Relaxed structures: Pt3Tc on amorphous SiO2

The learned potential PET-MAD made the oxide and the electrode by melting and quenching. DFT then relaxed the atoms toward forces of 0.1 eV/Å.

A periodic stack of oxide and electrode (O68Pt62Si34Tc20), relaxed in r2SCAN:
184
Lattice="10.5 0 0 0 10.5 0 0 0 26.3863" pbc="T T T"
Si 2.131 7.785 0.112
O 6.406 8.135 0.14
O 8.881 9.309 0.247
O 3.865 2.145 0.321
O 1.656 6.242 0.316
Si 4.952 8.908 0.265
O 8.212 3.638 0.555
Si 2.688 2.998 1.021
Si 7.8 8.372 0.974
O 6.371 1.793 1.121
O 1.731 8.795 1.318
O 8.609 7.035 1.489
Si 7.685 2.545 1.698
O 1.645 2.079 1.842
O 4.617 9.148 1.821
O 8.787 1.406 2.094
O 3.338 4.068 2.061
O 7.286 9.097 2.319
Si 1.466 9.357 2.835
O 10.388 9.842 2.846
Si 5.78 9.252 2.901
Si 8.883 6.662 3.037
O 7.243 3.23 3.113
O 2.245 0.182 3.413
Si 9.46 0.602 3.358
Si 1.608 1.7 3.42
O 10.088 5.594 3.504
O 5.777 0.183 3.614
Si 3.407 4.087 3.687
O 7.502 6.171 3.736
O 2.053 8.128 3.739
O 5.483 8.034 3.891
O 0.085 1.617 3.995
O 9.514 7.781 4.108
O 2.408 2.885 4.207
O 4.88 3.699 4.187
O 3.051 5.598 4.19
O 8.301 0.209 4.463
Si 6.396 3.269 4.512
Si 2.608 7.038 4.801
Si 6.724 0.337 4.932
Si 10.206 6.509 4.918
O 6.455 1.87 5.353
Si 7.474 5.887 5.357
O 7 4.366 5.532
Si 5.409 8.074 5.496
O 1.173 6.688 5.599
O 3.817 7.668 5.732
O 9.018 6.014 5.926
O 6.053 9.589 5.869
O 6.428 6.934 6.047
Pt 0.551 2.414 7.293
Pt 8.777 1.111 7.649
Pt 1.042 8.093 7.704
Pt 9.165 9.05 8.215
Pt 6.652 10.124 8.267
Pt 2.575 10.181 8.299
Pt 9.153 3.699 8.521
Pt 1.166 4.639 8.538
Pt 2.695 2.378 8.795
Pt 9.555 6.43 8.754
Pt 6.84 2.348 8.883
Pt 7.011 7.514 8.957
Pt 6.998 4.956 9.283
Pt 0.233 0.867 9.385
Pt 4.596 8.77 9.397
Pt 2.264 6.707 9.508
Pt 4.69 0.887 9.697
Pt 4.755 3.557 9.907
Tc 1 8.928 10.039
Tc 8.285 0.2 10.057
Pt 4.833 6.268 10.082
Pt 1.071 3.187 10.722
Tc 2.356 0.437 10.789
Pt 9.063 2.374 11.046
Pt 9.199 5.108 11.001
Pt 9.091 8.374 10.97
Pt 6.514 9.214 11.242
Pt 2.904 4.944 11.319
Tc 7.04 6.637 11.442
Pt 6.628 1.409 11.584
Pt 3.029 8.51 11.553
Pt 0.786 6.917 11.827
Pt 6.812 4.049 11.863
Pt 10.496 10.488 11.989
Pt 4.427 0.262 12.371
Pt 4.394 2.955 12.511
Pt 1.811 1.938 12.891
Tc 0.705 4.529 12.871
Pt 4.902 5.661 12.985
Pt 5.151 8.21 13.336
Pt 9.004 6.162 13.378
Pt 7.95 8.647 13.411
Pt 8.372 0.81 13.455
Pt 8.933 3.461 13.462
Tc 0.108 8.44 13.726
Pt 2.622 7.165 13.87
Pt 2.386 9.894 13.888
Tc 2.842 4.296 14.085
Pt 6.485 2.599 14.224
Pt 5.758 0.017 14.703
Pt 0.073 0.419 14.827
Pt 3.691 1.814 14.882
Pt 6.705 5.501 14.9
Pt 0.657 3.119 15.073
Pt 9.092 7.629 15.645
Pt 1.241 5.855 15.711
Tc 4.088 5.952 15.723
Tc 6.367 8.085 15.653
Pt 9.162 4.883 15.757
Tc 8.154 10.07 15.771
Tc 3.878 8.733 15.886
Pt 8.543 2.213 16.014
Tc 5.153 3.696 15.975
Tc 1.219 8.581 15.971
Tc 2.737 3.765 16.54
Pt 2.183 0.491 16.64
Tc 6.014 10.403 17.291
Tc 7.39 5.973 17.387
Pt 10.169 10.387 17.485
Pt 0.565 2.388 17.645
Pt 4.337 1.839 17.658
Tc 5.353 7.584 17.737
Pt 6.764 3.309 17.84
Tc 9.936 6.533 17.804
Pt 2.712 7.129 17.781
Pt 8.004 8.513 17.962
Tc 7.759 0.875 18.117
Pt 4.674 5.058 18.128
Pt 9.209 4.119 18.329
Pt 3.697 9.632 18.322
Pt 1.328 4.884 18.395
Tc 0.552 8.272 18.557
O 2.984 10.394 20.253
O 7.737 0.779 20.371
O 3.107 2.659 20.532
O 4.582 4.982 20.478
O 5.145 7.644 20.584
Si 4.38 9.223 20.574
O 9.982 9.52 20.56
O 5.674 2.655 20.943
O 5.472 10.451 20.899
Si 2.739 1.211 21.152
Si 4.319 3.522 21.189
Si 8.515 10.05 21.187
Si 6.361 1.242 21.252
Si 4.958 6.28 21.449
O 1.151 1.148 21.485
O 7.461 9.007 21.833
Si 0.268 10.352 21.801
O 3.747 8.973 22.098
O 9.333 0.345 22.388
O 6.216 5.646 22.351
O 3.651 1.058 22.511
O 3.688 6.37 22.474
O 6.99 1.436 22.739
O 3.872 3.817 22.728
O 0.993 9.282 22.748
Si 3.993 10.112 23.206
Si 6.852 8.926 23.372
Si 3.565 5.181 23.58
O 5.573 9.929 23.623
O 6.233 7.548 23.875
Si 6.267 5.943 23.989
Si 7.32 1.94 24.243
O 8.22 9.1 24.206
O 8.287 3.239 24.27
O 2.109 5.235 24.283
Si 1.329 9.505 24.319
O 2.858 10.066 24.393
O 4.849 5.379 24.593
O 0.086 10.384 24.918
O 5.886 2.189 24.975
O 7.499 5.495 24.966
O 1.307 8.139 25.147
O 8.136 0.918 25.201
Si 9.012 10.075 25.215
Si 8.556 4.322 25.463
O 10.104 4.889 25.451
Si 1.232 5.046 25.659
O 3.726 7.98 26.139
O 5.108 10.421 26.099
Si 5.297 1.517 26.336
O 1.794 3.676 26.269

A periodic stack of oxide and electrode (O68Pt62Si34Tc20), relaxed in r2SCAN:
184
Lattice="10.5 0 0 0 10.5 0 0 0 27.2947" pbc="T T T"
O 1.877 5.495 0.003
O 4.18 10.324 0.192
O 3.239 3.191 0.446
O 5.754 8.31 0.933
O 0.058 7.302 0.964
Si 7.112 7.468 1.085
Si 0.981 6.004 1.266
O 8.303 8.529 1.311
Si 4.761 9.472 1.425
O 0.041 4.721 1.637
O 2.109 1.055 1.803
Si 2.957 2.465 1.886
Si 9.786 8.378 1.922
O 10.48 9.845 1.86
O 3.472 8.67 1.999
O 6.969 6.394 2.31
O 5.552 0.02 2.38
Si 0.682 0.657 2.501
O 10.334 2.069 2.475
O 1.914 6.526 2.492
O 4.297 2.226 2.726
O 2.039 3.483 2.73
Si 0.425 3.579 2.731
O 4.419 6.323 2.944
Si 3.192 7.388 2.953
O 9.616 7.773 3.42
Si 5.072 1.053 3.538
Si 5.89 6.705 3.494
O 5.976 8.281 3.906
O 0.898 0.212 4.055
O 0.051 4.185 4.145
O 6.191 1.829 4.417
O 3.011 8.075 4.408
O 4.097 0.172 4.489
O 7.997 3.849 4.663
Si 9.342 7.661 5.021
O 6.128 6.243 5.067
Si 9.407 4.456 5.227
Si 3.657 9.313 5.263
Si 7.239 2.582 5.402
O 9.419 6.081 5.473
O 7.916 8.269 5.519
Si 0.823 10.05 5.514
Si 6.284 7.885 5.57
O 10.478 8.669 5.644
O 8.37 1.461 5.788
O 4.93 8.735 6.111
O 2.325 9.807 6.102
O 0.19 0.718 6.519
O 9.868 3.468 6.464
O 6.735 3.205 6.803
Si 9.489 1.902 6.9
Pt 5.49 5.496 7.613
Pt 6.957 7.816 8.037
Pt 2.009 2.674 8.094
Tc 0.997 0.304 8.485
Pt 10.162 8.479 8.59
Pt 4.546 3.172 8.678
Tc 7.099 3.659 8.722
Pt 8.868 6.038 8.723
Pt 6.127 1.083 9.062
Pt 9.071 1.715 9.132
Tc 3.425 0.652 9.177
Pt 1.031 6.365 9.307
Pt 2.261 8.783 9.334
Pt 4.985 9.097 9.307
Pt 10.396 3.948 9.425
Pt 3.856 6.553 9.534
Pt 8.035 9.77 9.55
Tc 6.44 5.988 9.822
Pt 2.416 4.312 10.185
Tc 1.357 1.758 10.423
Tc -0.001 10.122 10.604
Tc 4.874 4.499 10.89
Pt 9.472 7.556 11.022
Pt 6.745 2.689 11.149
Pt 8.317 4.869 11.066
Pt 6.889 8.101 11.192
Pt 3.907 2.102 11.328
Pt 5.694 0.082 11.556
Pt 4.257 8.07 11.739
Pt 2.679 10.241 11.66
Pt 8.513 0.667 11.914
Pt 9.961 2.983 11.88
Pt 1.578 7.822 11.873
Pt 0.493 5.444 12.004
Tc 3.196 5.626 12.295
Tc 2.009 3.318 12.686
Pt 5.865 6.135 12.698
Pt 0.723 0.886 12.989
Pt 8.538 6.575 13.33
Pt 10.041 8.986 13.285
Pt 4.623 3.652 13.442
Pt 7.429 4.1 13.462
Pt 7.403 9.309 13.523
Pt 6.278 1.516 13.713
Pt 4.763 9.669 13.897
Tc 3.308 1.329 13.971
Pt 9.097 2.044 14.211
Tc 2.026 9.42 14.192
Pt 10.131 4.598 14.423
Pt 3.685 7.251 14.394
Pt 0.936 7.003 14.556
Pt 2.577 4.86 14.738
Pt 1.193 2.47 15.131
Pt 6.283 7.518 15.138
Tc 0.046 0.028 15.445
Pt 8.896 8.132 15.636
Pt 7.729 0.255 15.687
Pt 5.245 5.066 15.651
Tc 8.033 5.52 15.712
Pt 7.104 2.936 15.798
Tc 5.078 0.884 15.96
Tc 3.795 2.909 16.077
Pt 2.474 0.516 16.385
Pt 4.21 8.95 16.398
Tc 2.542 6.494 16.737
Tc 10.32 6.044 16.831
Tc 9.467 3.8 16.926
Pt 1.247 8.69 16.923
Pt 1.547 3.998 17.298
Tc 6.9 8.995 17.33
Pt 0.199 1.565 17.556
Pt 5.555 6.829 17.78
Pt 9.324 9.8 17.765
Tc 8.145 6.958 17.865
Pt 8.068 1.769 18.011
Pt 7.117 4.553 18.002
Pt 5.411 2.395 18.085
Pt 4.054 4.683 18.146
Pt 5.088 10.319 18.462
Pt 3.4 8.052 18.709
Pt 10.385 7.519 18.941
Pt 1.883 5.903 19.099
O 0.635 2.581 20.118
O 2.95 1.489 20.843
O 5.408 0.281 21.015
O 6.614 5.058 21.018
Si 1.375 1.535 21.177
O 0.777 0.033 21.306
Si 0.202 3.578 21.38
O 9.091 3.668 21.368
O 0.515 7.782 21.384
Si 4.402 1.532 21.516
O 5.099 2.966 21.514
O 0.76 5.099 21.675
Si 8.025 4.792 21.843
O 8.883 6.159 21.977
Si 5.758 4.262 22.211
Si 10.479 6.442 22.177
Si 0.662 9.207 22.222
O 0.974 2.554 22.425
Si 5.362 10.158 22.56
O 4.602 8.74 22.699
O 4.342 0.885 23.03
O 7.162 4.111 23.09
O 4.618 4.955 23.097
O 1.995 9.072 23.127
O 9.782 9.165 23.102
O 6.743 10.208 23.388
O 0.153 6.831 23.768
Si 3.369 8.503 23.758
O 3.265 6.93 24.095
Si 9.681 8.044 24.315
O 0.402 0.936 24.482
Si 4.326 5.762 24.479
O 8.263 7.309 24.544
O 5.723 6.452 24.939
Si 6.851 10.347 25.022
O 3.744 9.289 25.108
O 8.322 0.427 25.416
O 5.571 0.72 25.512
Si 6.963 7.307 25.52
Si 9.922 0.133 25.566
O 3.676 4.758 25.577
O 10.098 8.991 25.582
O 2.845 1.142 25.688
Si 1.307 1.627 25.705
O 6.616 8.881 25.659
Si 4.088 0.143 25.929
O 1.427 3.245 25.869
Si 2.56 4.179 26.622
O 0.247 0.898 26.792
O 7.34 6.7 26.969

A periodic stack of oxide and electrode (O68Pt62Si34Tc20), relaxed in r2SCAN:
184
Lattice="10.5 0 0 0 10.5 0 0 0 27.6235" pbc="T T T"
O 3.802 6.56 0.001
Si 3.329 5.045 0.225
O 0.987 1.688 0.299
Si 1.781 9.178 0.544
O 1.762 5.125 0.683
Si 0.658 6.315 0.777
O 1.412 7.71 1.048
O 4.185 4.209 1.336
O 6.762 8.23 1.264
Si 4.339 2.578 1.389
Si 1.522 1.304 1.788
O 1.804 10.202 1.791
O 2.936 2.048 2.02
O 10.099 6.21 1.986
O 5.545 1.944 2.245
O 7.445 0.012 2.475
Si 7.235 8.887 2.658
O 0.363 1.668 2.864
O 8.654 8.194 3.139
Si 6.646 1.246 3.199
Si 9.739 6.982 3.365
O 5.933 8.656 3.64
O 7.531 2.478 3.788
O 0.669 7.328 4.138
O 9.041 5.85 4.275
O 3.559 10.185 4.325
Si 0.226 2.076 4.435
O 6.013 0.516 4.508
O 0.238 3.705 4.49
Si 5.104 9.67 4.624
O 5.058 4.206 4.713
O 2.665 5.502 4.965
O 1.523 1.392 5.089
Si 9.832 4.83 5.244
O 9.36 1.638 5.267
Si 8.015 2.622 5.348
Si 2.938 0.721 5.448
Si 1.536 6.635 5.364
O 4.066 1.85 5.616
Si 4.107 5.177 5.657
Si 5.086 3.033 5.904
O 8.62 4.016 5.943
O 4.942 9.021 6.089
O 6.612 2.52 6.218
O 0.363 5.74 6.15
O 4.704 6.548 6.22
O 2.392 7.753 6.169
Si 3.956 7.898 6.798
O 4.228 4.056 6.902
O 2.728 10.484 6.862
Pt 10.337 0.185 8.456
Pt 10.44 4.37 8.554
Tc 2.692 0.157 8.732
Pt 3.819 8.183 9.058
Pt 3.869 2.48 9.22
Pt 6.493 2.643 9.217
Pt 7.514 0.185 9.356
Pt 1.249 2.224 9.358
Pt 6.513 5.5 9.418
Pt 9.078 8.509 9.366
Tc 4.924 0.026 9.491
Pt 9.118 2.301 9.547
Pt 3.806 5.513 9.539
Pt 6.495 8.257 9.486
Pt 1.263 8.708 9.646
Pt 1.255 6.073 10.015
Pt 8.971 6.053 9.984
Pt 9.85 10.442 10.984
Pt 2.402 3.794 11.195
Tc 10.334 4.122 11.163
Tc 5.286 6.765 11.199
Pt 5.121 3.851 11.277
Pt 7.736 3.922 11.258
Pt 3.366 1.104 11.471
Pt 6.185 1.232 11.53
Pt 2.816 7.598 11.697
Pt 4.953 9.35 11.762
Pt 10.129 7.905 11.886
Tc 0.835 1.802 12.015
Tc 1.629 9.772 12.107
Pt 7.364 8.031 12.359
Pt 8.58 1.664 12.524
Tc 8.986 5.713 12.658
Pt 1.164 5.654 12.824
Pt 3.791 5.346 12.921
Tc 6.475 5.551 13.05
Pt 4.888 2.327 13.578
Pt 10.168 10.266 13.714
Tc 6.849 10.469 13.736
Pt 10.076 3.419 13.768
Pt 4.852 7.626 13.773
Tc 2.122 0.974 13.908
Tc 7.336 3.441 13.906
Pt 2.368 3.54 14.315
Pt 4.374 10.188 14.296
Pt 10.427 7.372 14.47
Pt 1.971 9.001 14.724
Pt 8.136 8.608 14.945
Pt 5.132 4.642 15.168
Pt 8.235 5.764 15.19
Pt 2.804 6.461 15.162
Pt 0.486 5.037 15.663
Pt 8.479 0.663 15.769
Pt 0.534 1.779 15.778
Pt 3.59 1.755 15.993
Pt 6.235 2.197 15.982
Pt 6.122 7.113 16.016
Pt 8.714 3.32 16.162
Tc 6.192 9.905 16.212
Tc 10.303 9.41 16.259
Tc 3.967 8.566 16.471
Tc 2.712 4.12 16.838
Pt 9.532 7.028 17.081
Pt 1.985 10.41 17.155
Tc 6.561 4.763 17.289
Tc 4.227 6.079 17.45
Pt 1.605 6.593 17.615
Tc 0.262 3.715 17.89
Pt 4.501 0.196 18.139
Pt 8.243 9.21 18.139
Tc 7.02 1.008 18.165
Pt 4.776 3.02 18.201
Pt 9.844 1.03 18.303
Pt 2.222 2.148 18.5
Pt 5.767 8.279 18.472
Pt 0.402 8.83 18.625
Pt 8.157 3.391 18.749
Pt 7.748 6.349 18.846
Pt 3.122 8.414 18.802
Tc 10.241 5.443 19.043
Pt 2.667 4.748 19.308
Pt 5.398 5.353 19.52
O 6.643 1.419 20.059
Si 10.064 0.693 20.569
O 0.307 2.057 21.112
O 0.534 9.911 21.08
O 8.7 0.59 21.466
Si 7.097 0.857 21.498
O 0.764 7.161 21.458
O 1.287 4.516 21.642
O 6.293 9.965 21.783
Si 0.552 8.668 22.124
Si 0.637 3.105 22.243
Si 1.352 5.962 22.412
O 9.572 8.615 22.738
O 6.741 1.837 22.786
O 2.838 6.403 22.881
O 4.487 8.431 23.031
O 9.841 3.572 23.138
O 1.805 8.782 23.18
Si 5.811 9.331 23.19
O 1.699 2.433 23.268
Si 3.096 7.851 23.603
O 7.065 8.441 23.738
O 0.45 5.823 23.752
Si 8.64 8.728 24.032
O 5.439 0.072 24.187
Si 6.118 1.56 24.269
Si 10.189 4.542 24.413
O 8.781 10.216 24.638
O 5.13 2.732 24.805
Si 1.465 2.327 24.866
O 9.229 7.684 25.087
O 3.195 7.666 25.209
O 0.537 1.097 25.309
O 0.736 3.713 25.341
O 8.929 5.079 25.263
O 7.165 1.491 25.504
O 2.838 1.987 25.59
Si 8.112 0.298 25.998
Si 4.12 2.808 26.073
Si 9.018 6.475 26.109
O 3.617 4.311 26.419
O 5.463 8.111 26.485
Si 3.899 7.849 26.66
O 7.493 9.541 26.773
Si 0.229 0.737 26.852
O 7.686 6.811 26.948
O 9.151 0.944 27.04
O 10.333 6.356 27.023
O 0.649 9.696 27.124
Si 6.854 8.166 27.285
O 3.214 9.104 27.42
O 4.619 2.127 27.464

A periodic stack of oxide and electrode (O68Pt62Si34Tc20), relaxed in r2SCAN:
184
Lattice="10.5 0 0 0 10.5 0 0 0 26.7443" pbc="T T T"
O 3.545 8.724 0.171
Si 7.508 3.955 0.252
O 6.202 4.911 0.308
O 0.207 2.767 0.718
Si 4.699 5.341 0.738
O 8.835 4.692 0.812
O 8.305 8.909 0.878
O 2.723 2.014 1.068
O 7.312 2.633 1.16
O 0.843 5.255 1.356
Si 10.194 4.115 1.465
O 4.637 6.741 1.569
Si 3.6 7.988 1.636
O 4.091 4.192 1.686
O 2.117 7.472 1.996
O 5.084 1.781 2.137
Si 3.746 2.683 2.122
Si 9.126 8.688 2.243
O 9.987 7.325 2.254
Si 0.891 6.524 2.37
Si 6.577 2.244 2.539
O 10.16 9.907 2.455
O 4.018 9.049 2.771
O 9.957 3.891 3.065
O 7.408 1.088 3.32
O 0.904 1.396 3.479
O 6.476 3.532 3.548
O 8.062 8.784 3.458
O 3.111 2.754 3.604
O 7.507 6.255 3.815
Si 0.137 0.034 3.854
O 1.026 5.87 3.863
Si 4.491 9.251 4.303
Si 0.161 4.574 4.37
Si 7.238 7.776 4.387
O 4.873 0.301 4.538
Si 1.893 2.191 4.491
O 5.724 8.242 4.566
O 1.057 9.518 4.699
Si 8.015 1.037 4.844
O 9.428 0.333 4.878
O 1.093 3.473 5.109
Si 6.723 3.414 5.156
O 8.117 2.583 5.333
Si 8.068 5.826 5.317
O 9.533 5.166 5.376
O 3.372 8.992 5.442
O 2.346 1.099 5.601
O 5.509 2.549 5.773
O 6.99 0.327 5.895
Si 5.456 0.927 5.925
O 6.941 4.82 5.903
O 7.928 7.377 5.856
Si 2.114 9.962 5.882
O 4.584 0.614 7.225
Pt 1.164 6.859 7.245
Pt 1.553 9.729 8.088
Pt 9.527 2.601 8.744
Pt 4.207 2.088 8.8
Pt 6.906 2.513 8.842
Pt 4.973 4.712 8.848
Pt 9.662 10.445 8.837
Pt 1.531 1.767 8.875
Pt 10.206 5.287 8.939
Pt 4.249 9.829 8.874
Pt 2.338 5.104 8.968
Pt 7.542 5.121 9.014
Pt 6.992 10.317 9
Pt 5.06 7.318 9.077
Pt 7.639 7.75 9.103
Tc 10.342 7.905 9.137
Tc 2.401 7.619 9.3
Pt 1.026 3.688 10.826
Pt 3.653 3.59 10.935
Pt 8.824 1.26 11.042
Pt 8.907 3.893 11.004
Pt 9.089 6.549 11.034
Pt 3.567 0.979 11.109
Pt 6.178 1.169 11.137
Pt 6.276 3.842 11.102
Pt 3.683 6.285 11.092
Pt 1.037 8.926 11.123
Pt 8.895 9.16 11.072
Tc 1.001 1.127 11.209
Pt 3.685 8.892 11.245
Tc 6.331 6.524 11.251
Tc 6.278 9.053 11.324
Pt 2.378 5.008 12.926
Pt 10.34 5.244 12.947
Tc 2.365 2.408 12.951
Pt 10.29 2.58 13.085
Pt 10.162 10.428 13.149
Pt 4.95 2.496 13.222
Pt 7.611 2.603 13.2
Pt 5.045 5.066 13.161
Pt 7.709 5.222 13.198
Tc 5.071 7.703 13.223
Pt 7.686 7.875 13.174
Pt 2.337 10.283 13.196
Tc 7.536 10.471 13.197
Pt 10.314 7.827 13.317
Tc 4.999 10.318 13.267
Pt 2.457 7.602 13.434
Pt 1.558 3.668 15.138
Pt 1.092 1.076 15.23
Pt 8.947 1.409 15.238
Pt 9.305 4.135 15.216
Tc 3.437 5.595 15.188
Pt 6.285 9.07 15.163
Tc 8.92 9.278 15.198
Pt 3.646 1.349 15.261
Pt 6.278 1.336 15.279
Pt 0.914 6.233 15.339
Pt 6.112 6.174 15.339
Tc 3.652 9.101 15.285
Pt 8.751 6.728 15.412
Pt 1.024 8.912 15.586
Tc 4.861 3.722 15.922
Tc 7.28 4.003 16.538
Tc 4.13 7.211 16.813
Tc 4.851 10.083 17.166
Pt 7.568 10.358 17.229
Tc 2.308 10.393 17.43
Pt 10.181 0.179 17.5
Pt 1.09 2.468 17.553
Pt 2.953 4.766 17.612
Pt 0.25 5.006 17.617
Tc 1.582 7.261 17.615
Pt 9.519 8.15 17.628
Pt 8.957 2.548 17.746
Tc 5.613 5.282 17.783
Pt 6.42 7.972 17.776
Pt 3.682 2.135 17.927
Pt 6.29 2.16 17.869
Pt 8.262 5.872 17.888
Pt 3.536 8.617 18.843
Tc 0.936 9.05 19.075
O 5.811 4.968 19.63
Si 3.473 2.72 20.16
O 2.409 3.98 20.613
O 7.575 3.136 20.708
Si 6.167 3.994 20.847
O 2.367 1.642 20.892
O 10.333 3.041 20.939
O 4.888 2.981 21.007
O 10.43 9.047 21.25
O 8.96 0.923 21.431
Si 1.41 2.91 21.363
Si 8.872 2.562 21.496
O 8.536 6.817 21.648
O 6.412 5.071 22.059
Si 9.603 7.888 22.219
Si 9.739 10.296 22.25
Si 7.373 6.203 22.675
O 8.812 9.143 22.939
O 1.407 2.889 22.976
O 8.655 2.981 23.04
O 6.588 7.5 23.245
O 0.11 7.183 23.269
O 0.182 0.431 23.403
O 2.347 5.081 23.881
O 8.19 5.499 23.874
Si 1.362 3.85 24.246
Si 8.755 4.034 24.259
O 4.898 9.389 24.441
O 3.266 7.43 24.527
Si 6.248 8.424 24.524
O 10.322 4.21 24.605
Si 0.344 7.57 24.852
O 1.1 9.006 24.89
Si 0.451 10.477 24.966
Si 2.682 6.057 25.114
O 7.377 9.339 25.161
O 7.859 3.487 25.483
Si 4.185 8.339 25.485
O 2.018 3.314 25.615
O 9.421 7.74 25.587
O 1.211 6.494 25.673
O 5.595 7.493 25.713
O 1.395 0.917 25.833
O 9.574 10.395 25.801
Si 8.662 9.093 26.068
O 3.69 5.478 26.216
Si 1.564 2.247 26.733

A periodic stack of oxide and electrode (O68Pt62Si34Tc20), relaxed in r2SCAN:
184
Lattice="10.5 0 0 0 10.5 0 0 0 27.5254" pbc="T T T"
Si 0.733 6.107 0.18
O 1.366 1.812 0.351
Si 0.43 3.157 0.495
O 4.638 8.082 0.641
O 7.463 9.565 0.625
O 0.977 4.633 0.824
O 0.869 9.745 0.881
O 0.259 7.186 1.302
Si 5.586 5.136 1.423
O 4.098 5.75 1.621
O 6.817 6.255 1.572
O 9.819 2.913 1.661
Si 3.954 7.362 1.91
Si 0.98 8.507 1.931
O 6.338 0.74 2.112
Si 7.501 10.062 2.13
O 2.503 8.017 2.18
O 8.967 0.169 2.468
O 6.168 4.324 2.753
O 8.838 5.022 2.976
Si 7.31 5.53 2.978
Si 9.629 3.619 3.108
O 4.815 7.582 3.233
O 7.205 8.871 3.205
O 0.299 9.048 3.319
Si 5.54 1.012 3.463
O 4.159 1.827 3.734
Si 10.065 10.473 3.657
O 0.754 1.112 3.781
O 0.599 3.741 3.824
Si 6.161 7.904 4.045
O 5.149 10.051 4.045
O 8.771 2.675 4.092
O 7.022 6.517 4.219
O 6.587 1.623 4.521
Si 0.953 2.442 4.744
O 9.197 0.222 5.039
Si 3.724 1.716 5.326
O 2.391 2.56 5.437
Si 8.992 1.805 5.459
O 5.605 8.26 5.577
Si 5.037 9.777 5.662
O 3.641 0.163 5.886
O 10.425 2.328 5.998
Si 6.378 1.643 6.132
O 4.933 2.453 6.234
O 6.124 0.104 6.559
O 7.843 2.14 6.575
Pt 4.055 4.076 7.587
Pt 9.819 8.296 8.629
Pt 0.024 5.699 8.818
Pt 4.141 8.399 8.933
Pt 10.237 0.401 8.967
Pt 0.302 3.005 9.1
Pt 8.127 3.497 9.133
Pt 5.279 5.885 9.1
Pt 2.671 5.42 9.221
Pt 7.896 6.256 9.183
Tc 1.708 7.723 9.173
Pt 2.276 10.355 9.216
Pt 2.943 2.543 9.375
Pt 6.82 8.725 9.406
Pt 7.446 0.928 9.534
Pt 4.849 0.457 9.573
Pt 5.542 3.1 9.676
Tc 9.71 7.105 10.926
Pt 8.901 9.626 10.891
Pt 9.392 1.903 11.144
Pt 9.431 4.557 11.1
Tc 5.194 7.37 11.088
Pt 1.555 1.471 11.317
Pt 1.618 4.151 11.337
Pt 6.767 4.98 11.335
Pt 1.026 9.285 11.282
Pt 1.997 6.809 11.503
Pt 4.17 4.765 11.578
Pt 3.603 9.404 11.643
Pt 4.245 1.812 11.863
Tc 6.867 2.284 11.888
Tc 7.59 7.508 11.902
Pt 6.217 9.766 11.868
Pt 8.362 0.513 13.093
Pt 10.463 5.77 13.143
Pt 9.895 8.466 13.23
Pt 0.154 3.032 13.3
Tc 8.267 4.143 13.339
Pt 0.465 0.353 13.521
Pt 5.63 6.331 13.517
Pt 2.84 3.237 13.677
Pt 3.021 5.908 13.749
Tc 2.175 8.45 13.694
Tc 5.817 0.972 13.811
Pt 5.649 3.626 13.793
Pt 3.091 0.445 13.99
Pt 4.822 8.845 14.05
Pt 8.164 6.615 14.276
Pt 7.398 9.245 14.733
Pt 7.879 2.278 14.953
Tc 1.283 1.988 15.447
Pt 1.073 6.591 15.368
Pt 9.849 4.146 15.653
Tc 9.529 0.418 15.791
Pt 4.165 2.187 15.8
Pt 9.74 8.313 15.823
Tc 1.426 9.816 15.798
Pt 7.196 4.696 15.869
Pt 3.488 7.482 15.924
Pt 4.498 4.913 15.985
Tc 6.127 7.228 15.999
Tc 2.016 4.267 16.112
Pt 6.42 0.73 16.449
Pt 4.075 10.033 16.498
Tc 7.683 9.087 17.312
Tc 8.31 6.592 17.367
Tc 8.494 1.956 17.579
Pt 2.372 0.993 17.794
Pt 6.011 3.147 17.782
Pt 0.283 5.701 17.762
Pt 0.482 2.893 17.873
Tc 10.419 0.331 17.965
Tc 6.004 5.832 18.04
Pt 3.328 3.469 18.118
Tc 4.792 7.923 18.129
Pt 2.098 8.698 18.088
Tc 8.577 4.251 18.18
Pt 2.97 6.08 18.178
Pt 9.971 8.297 18.533
Pt 5.731 10.165 18.769
Pt 8.297 0.03 19.366
Pt 7.177 7.776 19.375
O 8.822 4.256 20.301
O 0.692 5.657 20.713
O 0.809 2.93 20.766
Si 10.402 4.253 20.941
O 1.956 0.492 21.649
O 1.982 8.11 21.7
Si 8.193 4.629 21.841
O 8.119 6.245 21.899
Si 1.409 6.561 21.907
Si 1.063 1.842 21.97
O 9.038 8.65 22.03
O 10.06 1.143 22.139
O 6.863 3.916 22.378
O 9.661 4.191 22.448
O 2.533 5.494 22.427
Si 1.845 9.569 22.488
Si 9.52 10.137 22.604
Si 9.117 7.203 22.786
O 0.165 6.752 22.912
O 1.823 2.866 23.079
O 4.328 3.677 23.267
O 0.412 9.619 23.292
O 8.104 10.478 23.292
Si 2.78 4.196 23.403
Si 5.89 3.386 23.602
O 2.902 9.752 23.697
O 6.222 1.802 23.838
O 8.601 6.951 24.295
Si 7.518 0.989 24.381
O 8.728 2.027 24.725
O 2.541 4.931 24.869
O 6.282 4.155 24.957
O 2.041 7.71 24.96
Si 2.49 9.283 25.196
Si 2.744 6.374 25.611
O 7.271 0.123 25.729
O 4.322 6.717 25.799
Si 8.835 6.768 25.884
O 1.442 10.291 25.943
O 6.28 8.308 26.138
O 3.834 9.312 26.079
Si 9.066 2.243 26.287
Si 6.898 4.307 26.44
O 7.767 5.671 26.428
O 10.249 6.186 26.423
O 8.79 8.319 26.388
O 10.251 3.302 26.546
Si 4.767 8.086 26.564
Si 7.49 9.262 26.594
O 9.674 0.835 26.921
O 7.725 2.963 26.88
O 2.204 6.426 27.134
Si 0.733 0.399 27.284
O 5.691 4.404 27.522
